Relaxed crystal structures

LaNiAl4 (Cmcm), relaxed in r2SCAN:
{"group": "Cmcm", "cell": {"a": 4.139, "b": 15.927, "c": 6.683}, "sites": [["La", "4c", 0, 0.3858, 0.25], ["Ni", "4c", 0, 0.7255, 0.25], ["Al", "4a", 0, 0, 0], ["Al", "4c", 0, 0.5809, 0.25], ["Al", "8f", 0, 0.1932, 0.0553]]}

SrLaAl4 (Pmma), relaxed in r2SCAN:
{"group": "Pmma", "cell": {"a": 4.657, "b": 7.756, "c": 8.162}, "sites": [["La", "2e", 0.25, 0, 0.6964], ["Sr", "2f", 0.25, 0.5, 0.8008], ["Al", "4k", 0.25, 0.1794, 0.087], ["Al", "4k", 0.25, 0.3093, 0.4126]]}

LaThAl4 (P6/mmm), relaxed in r2SCAN:
{"group": "P6/mmm", "cell": {"a": 4.424, "c": 8.676}, "sites": [["La", "1a", 0, 0, 0], ["Th", "1b", 0, 0, 0.5], ["Al", "4h", "1/3", "2/3", 0.2581]]}

LaAcAl4 (P6/mmm), relaxed in r2SCAN:
{"group": "P6/mmm", "cell": {"a": 4.491, "c": 9.243}, "sites": [["La", "1a", 0, 0, 0], ["Ac", "1b", 0, 0, 0.5], ["Al", "4h", "1/3", "2/3", 0.2389]]}

BaAcAl4 (P6/mmm), relaxed in r2SCAN:
{"group": "P6/mmm", "cell": {"a": 4.561, "c": 9.956}, "sites": [["Ac", "1a", 0, 0, 0], ["Ba", "1b", 0, 0, 0.5], ["Al", "4h", "1/3", "2/3", 0.2326]]}

BaLaAl4H (P3m1), relaxed in r2SCAN:
{"group": "P3m1", "cell": {"a": 4.567, "c": 9.339}, "sites": [["La", "1a", 0, 0, 0], ["Ba", "1a", 0, 0, 0.4938], ["Al", "1b", "1/3", "2/3", 0.2275], ["Al", "1c", "2/3", "1/3", 0.1818], ["Al", "1b", "1/3", "2/3", 0.7683], ["Al", "1c", "2/3", "1/3", 0.79], ["H", "1b", "1/3", "2/3", 0.4121]]}

BaAcAl4H (P3m1), relaxed in r2SCAN:
{"group": "P3m1", "cell": {"a": 4.566, "c": 9.834}, "sites": [["Ac", "1a", 0, 0, 0], ["Ba", "1a", 0, 0, 0.4903], ["Al", "1b", "1/3", "2/3", 0.2415], ["Al", "1c", "2/3", "1/3", 0.1997], ["Al", "1b", "1/3", "2/3", 0.7563], ["Al", "1c", "2/3", "1/3", 0.766], ["H", "1b", "1/3", "2/3", 0.4167]]}

BaLaAl4 (P6/mmm), relaxed in r2SCAN:
{"group": "P6/mmm", "cell": {"a": 4.518, "c": 19.451}, "sites": [["La", "2e", 0, 0, 0.1156], ["Ba", "2e", 0, 0, 0.364], ["Al", "2c", "1/3", "2/3", 0], ["Al", "4h", "1/3", "2/3", 0.225], ["Al", "2d", "1/3", "2/3", 0.5]]}
